Relaxed structures from a DFT study of pyridine adsorbed on bare NiAl(110)

They can include metastable forms and reference structures, such as a clean host or a free molecule. Learned potentials proposed many of the starting structures, and made any amorphous part.

A slab (Al32C5H5NNi32), relaxed in r2SCAN+rVV10 with the first 32 atoms held:
75
Lattice="11.4299 0 0 -5.7149 8.0822 0 0 0 27" pbc="T T F"
Al 1.429 0 5
Al 4.286 0 5
Al 7.144 0 5
Al 10.001 0 5
Ni 0 2.021 5
Ni 2.857 2.021 5
Ni 5.715 2.021 5
Ni 8.572 2.021 5
Al -1.429 4.041 5
Al 1.429 4.041 5
Al 4.286 4.041 5
Al 7.144 4.041 5
Ni -2.857 6.062 5
Ni 0 6.062 5
Ni 2.857 6.062 5
Ni 5.715 6.062 5
Ni 0 0 7.021
Ni 2.857 0 7.021
Ni 5.715 0 7.021
Ni 8.572 0 7.021
Al -1.429 2.021 7.021
Al 1.429 2.021 7.021
Al 4.286 2.021 7.021
Al 7.144 2.021 7.021
Ni -2.857 4.041 7.021
Ni 0 4.041 7.021
Ni 2.857 4.041 7.021
Ni 5.715 4.041 7.021
Al -4.286 6.062 7.021
Al -1.429 6.062 7.021
Al 1.429 6.062 7.021
Al 4.286 6.062 7.021
Al 1.428 0.005 9.035
Al 7.147 0.004 9.031
Al 10 0.001 9.042
Ni 0 2.021 9.01
Ni 2.88 2.023 9.046
Ni 5.693 2.021 9.045
Ni 8.571 2.022 9.011
Al -1.428 4.042 9.043
Al 1.424 4.039 9.03
Al 4.288 4.047 9.04
Al 7.144 4.038 9.034
Ni -2.861 6.059 9.008
Ni 0.003 6.061 9.009
Ni 2.854 6.065 9.008
Ni 5.719 6.067 9.007
Al -1.43 8.079 9.04
Ni 2.856 0.001 10.933
Ni 5.72 -0.001 10.926
Ni 8.569 0.001 10.945
Ni -2.86 4.045 10.946
Ni 0.004 4.044 10.945
Ni 2.849 4.047 10.923
Ni 5.717 4.044 10.932
Ni -5.713 8.081 10.946
Al -1.429 2.022 11.132
Al 1.418 2.022 11.116
Al 7.153 2.022 11.118
Al -4.286 6.064 11.136
Al -1.428 6.065 11.127
Al 1.428 6.064 11.134
Al 4.285 6.061 11.125
Al 4.286 2.023 11.371
N 4.272 2.033 13.446
H 5.166 0.181 13.538
H 3.376 3.885 13.505
C 4.767 0.995 14.137
C 3.757 3.073 14.119
C 4.768 0.964 15.52
C 3.714 3.109 15.5
H 5.181 0.106 16.032
H 3.284 3.969 15.996
C 4.229 2.037 16.216
H 4.211 2.038 17.3

A slab (Al32C5H5NNi32), relaxed in r2SCAN+rVV10 with the first 32 atoms held:
75
Lattice="11.4299 0 0 -5.7149 8.0822 0 0 0 27" pbc="T T F"
Al 1.429 0 5
Al 4.286 0 5
Al 7.144 0 5
Al 10.001 0 5
Ni 0 2.021 5
Ni 2.857 2.021 5
Ni 5.715 2.021 5
Ni 8.572 2.021 5
Al -1.429 4.041 5
Al 1.429 4.041 5
Al 4.286 4.041 5
Al 7.144 4.041 5
Ni -2.857 6.062 5
Ni 0 6.062 5
Ni 2.857 6.062 5
Ni 5.715 6.062 5
Ni 0 0 7.021
Ni 2.857 0 7.021
Ni 5.715 0 7.021
Ni 8.572 0 7.021
Al -1.429 2.021 7.021
Al 1.429 2.021 7.021
Al 4.286 2.021 7.021
Al 7.144 2.021 7.021
Ni -2.857 4.041 7.021
Ni 0 4.041 7.021
Ni 2.857 4.041 7.021
Ni 5.715 4.041 7.021
Al -4.286 6.062 7.021
Al -1.429 6.062 7.021
Al 1.429 6.062 7.021
Al 4.286 6.062 7.021
Al 1.43 0 9.043
Al 7.141 0.005 9.041
Ni -0.002 2.019 9.006
Ni 2.862 2.018 9.01
Ni 5.71 2.024 9.009
Ni 8.575 2.022 9.006
Al -1.432 4.045 9.031
Al 1.431 4.037 9.04
Al 4.287 4.045 9.034
Al 7.143 4.042 9.042
Ni -2.857 6.062 9.011
Ni 0.022 6.061 9.046
Ni 2.835 6.063 9.046
Ni 5.714 6.062 9.011
Al -1.43 8.08 9.034
Al 4.29 8.079 9.031
Ni 2.86 0.003 10.945
Ni 5.711 0.001 10.933
Ni 8.578 0.004 10.924
Ni 11.427 0.002 10.947
Ni -2.855 4.04 10.946
Ni -0.005 4.038 10.925
Ni 2.86 4.042 10.933
Ni 5.712 4.04 10.945
Al -1.428 2.021 11.13
Al 1.43 2.023 11.126
Al 4.286 2.022 11.14
Al 7.142 2.02 11.124
Al -4.286 6.062 11.132
Al -1.438 6.063 11.118
Al 4.296 6.061 11.117
Al 1.428 6.063 11.375
N 1.426 6.07 13.449
H 0.575 4.197 13.533
H 2.275 7.945 13.518
C 0.947 5.021 14.136
C 1.905 7.124 14.128
C 0.924 4.993 15.518
C 1.927 7.163 15.509
H 0.522 4.126 16.026
H 2.327 8.035 16.01
C 1.425 6.081 16.22
H 1.423 6.085 17.303

A slab (Al32C5H5NNi32), relaxed in r2SCAN+rVV10 with the first 32 atoms held:
75
Lattice="11.4299 0 0 -5.7149 8.0822 0 0 0 27" pbc="T T F"
Al 1.429 0 5
Al 4.286 0 5
Al 7.144 0 5
Al 10.001 0 5
Ni 0 2.021 5
Ni 2.857 2.021 5
Ni 5.715 2.021 5
Ni 8.572 2.021 5
Al -1.429 4.041 5
Al 1.429 4.041 5
Al 4.286 4.041 5
Al 7.144 4.041 5
Ni -2.857 6.062 5
Ni 0 6.062 5
Ni 2.857 6.062 5
Ni 5.715 6.062 5
Ni 0 0 7.021
Ni 2.857 0 7.021
Ni 5.715 0 7.021
Ni 8.572 0 7.021
Al -1.429 2.021 7.021
Al 1.429 2.021 7.021
Al 4.286 2.021 7.021
Al 7.144 2.021 7.021
Ni -2.857 4.041 7.021
Ni 0 4.041 7.021
Ni 2.857 4.041 7.021
Ni 5.715 4.041 7.021
Al -4.286 6.062 7.021
Al -1.429 6.062 7.021
Al 1.429 6.062 7.021
Al 4.286 6.062 7.021
Al 1.428 0.002 9.042
Al 4.286 0.003 9.042
Al 7.144 0.002 9.042
Al 10.001 0.001 9.043
Ni 0 2.022 9.018
Ni 2.858 2.022 9.012
Ni 5.715 2.024 9.014
Ni 8.572 2.021 9.012
Al -1.428 4.041 9.043
Al 1.429 4.041 9.043
Al 4.287 4.042 9.042
Al 7.142 4.042 9.041
Ni -2.859 6.063 9.013
Ni 0.001 6.065 9.013
Ni 2.858 6.062 9.013
Ni 5.714 6.063 9.015
Ni -0.001 0.002 10.949
Ni 2.857 0 10.947
Ni 8.572 0 10.949
Ni 0 4.041 10.948
Ni 2.858 4.042 10.946
Ni 8.57 4.042 10.945
Ni 0.001 8.08 10.947
Ni 5.716 4.041 10.95
Al 1.432 2.018 11.142
Al 4.285 2.02 11.14
Al 7.144 2.02 11.141
Al 9.998 2.019 11.146
Al -4.287 6.064 11.138
Al -1.432 6.064 11.134
Al 1.431 6.063 11.136
Al 4.286 6.063 11.14
H -2.273 4.17 14.342
N -0.222 3.996 14.4
H 1.834 4.046 14.448
C -1.341 4.722 14.433
C 0.935 4.654 14.489
C 1.029 6.037 14.614
C -1.357 6.108 14.553
H -2.299 6.644 14.567
C -0.144 6.78 14.645
H 1.999 6.516 14.674
H -0.114 7.86 14.724

A slab (Al32C5H5NNi32), relaxed in rev-vdW-DF2 with the first 32 atoms held:
75
Lattice="11.5225 0 0 -5.7612 8.1476 0 0 0 27.2187" pbc="T T F"
Al 1.441 0 5.04
Al 4.321 0 5.04
Al 7.202 0 5.04
Al 10.082 0 5.04
Ni 0 2.037 5.04
Ni 2.88 2.037 5.04
Ni 5.761 2.037 5.04
Ni 8.641 2.037 5.04
Al -1.441 4.074 5.04
Al 1.441 4.074 5.04
Al 4.321 4.074 5.04
Al 7.202 4.074 5.04
Ni -2.88 6.111 5.04
Ni 0 6.111 5.04
Ni 2.88 6.111 5.04
Ni 5.761 6.111 5.04
Ni 0 0 7.078
Ni 2.88 0 7.078
Ni 5.761 0 7.078
Ni 8.641 0 7.078
Al -1.441 2.037 7.078
Al 1.441 2.037 7.078
Al 4.321 2.037 7.078
Al 7.202 2.037 7.078
Ni -2.88 4.074 7.078
Ni 0 4.074 7.078
Ni 2.88 4.074 7.078
Ni 5.761 4.074 7.078
Al -4.321 6.111 7.078
Al -1.441 6.111 7.078
Al 1.441 6.111 7.078
Al 4.321 6.111 7.078
Al 1.439 0.004 9.111
Al 7.206 0.003 9.106
Al 10.081 0.001 9.118
Ni 0 2.037 9.081
Ni 2.9 2.039 9.112
Ni 5.742 2.036 9.111
Ni 8.641 2.038 9.081
Al -1.44 4.074 9.119
Al 1.435 4.072 9.106
Al 4.322 4.076 9.115
Al 7.203 4.071 9.111
Ni -2.884 6.109 9.077
Ni 0.002 6.111 9.078
Ni 2.878 6.112 9.078
Ni 5.764 6.114 9.077
Al -1.442 8.146 9.115
Ni 2.881 0 11.025
Ni 8.639 0 11.04
Ni -2.883 4.077 11.04
Ni 0.003 4.075 11.04
Ni 2.875 4.079 11.015
Ni 5.761 4.076 11.024
Ni -5.759 8.146 11.04
Ni 0.005 8.144 11.015
Al -1.44 2.038 11.233
Al 1.434 2.039 11.217
Al 7.208 2.037 11.217
Al -4.321 6.111 11.235
Al -1.439 6.113 11.226
Al 1.44 6.112 11.232
Al 4.32 6.11 11.226
Al 4.321 2.038 11.47
H 5.15 0.146 13.634
N 4.321 2.041 13.559
H 3.493 3.937 13.628
C 4.789 0.98 14.245
C 3.856 3.106 14.241
C 4.812 0.95 15.633
C 3.838 3.143 15.629
H 5.203 0.07 16.143
H 3.449 4.026 16.136
C 4.327 2.049 16.341
H 4.329 2.052 17.432

A slab (Al32C5H5NNi32), relaxed in vdW-DF2 with the first 32 atoms held:
75
Lattice="11.7522 0 0 -5.8761 8.3101 0 0 0 27.7614" pbc="T T F"
Al 1.469 0 5.141
Al 4.407 0 5.141
Al 7.346 0 5.141
Al 10.283 0 5.141
Ni 0 2.078 5.141
Ni 2.938 2.078 5.141
Ni 5.876 2.078 5.141
Ni 8.814 2.078 5.141
Al -1.469 4.155 5.141
Al 1.469 4.155 5.141
Al 4.407 4.155 5.141
Al 7.346 4.155 5.141
Ni -2.938 6.233 5.141
Ni 0 6.233 5.141
Ni 2.938 6.233 5.141
Ni 5.876 6.233 5.141
Ni 0 0 7.219
Ni 2.938 0 7.219
Ni 5.876 0 7.219
Ni 8.814 0 7.219
Al -1.469 2.078 7.219
Al 1.469 2.078 7.219
Al 4.407 2.078 7.219
Al 7.346 2.078 7.219
Ni -2.938 4.155 7.219
Ni 0 4.155 7.219
Ni 2.938 4.155 7.219
Ni 5.876 4.155 7.219
Al -4.407 6.233 7.219
Al -1.469 6.233 7.219
Al 1.469 6.233 7.219
Al 4.407 6.233 7.219
Ni -2.941 6.23 9.248
Ni 5.878 6.234 9.249
Al 1.469 0.002 9.307
Al 4.406 0.001 9.304
Al 7.348 0.001 9.303
Al 10.282 0.001 9.313
Ni 0.002 2.076 9.253
Ni 2.951 2.077 9.265
Ni 5.864 2.077 9.264
Ni 8.811 2.078 9.254
Al -1.468 4.154 9.313
Al 1.466 4.153 9.303
Al 4.408 4.154 9.304
Al 7.344 4.152 9.308
Ni 0.001 6.232 9.25
Ni 2.937 6.232 9.251
Ni 2.953 0.005 11.266
Ni 5.864 0.002 11.259
Ni 8.809 0 11.281
Ni 5.859 4.148 11.268
Ni 0.005 4.154 11.281
Ni 2.95 4.152 11.259
Ni 8.81 4.156 11.281
Ni -5.873 8.308 11.281
Al 1.47 2.078 11.444
Al 7.342 2.076 11.447
Al -1.469 2.077 11.467
Al -4.407 6.232 11.463
Al -1.469 6.23 11.458
Al 1.469 6.232 11.459
Al 4.406 6.233 11.459
Al 4.407 2.076 11.785
N 4.39 2.067 13.926
H 5.147 0.142 14.022
H 3.628 3.991 14.024
C 4.805 0.979 14.619
C 3.948 3.145 14.62
C 4.793 0.933 16.01
C 3.903 3.167 16.011
H 5.136 0.04 16.516
H 3.539 4.051 16.517
C 4.333 2.044 16.723
H 4.31 2.034 17.805
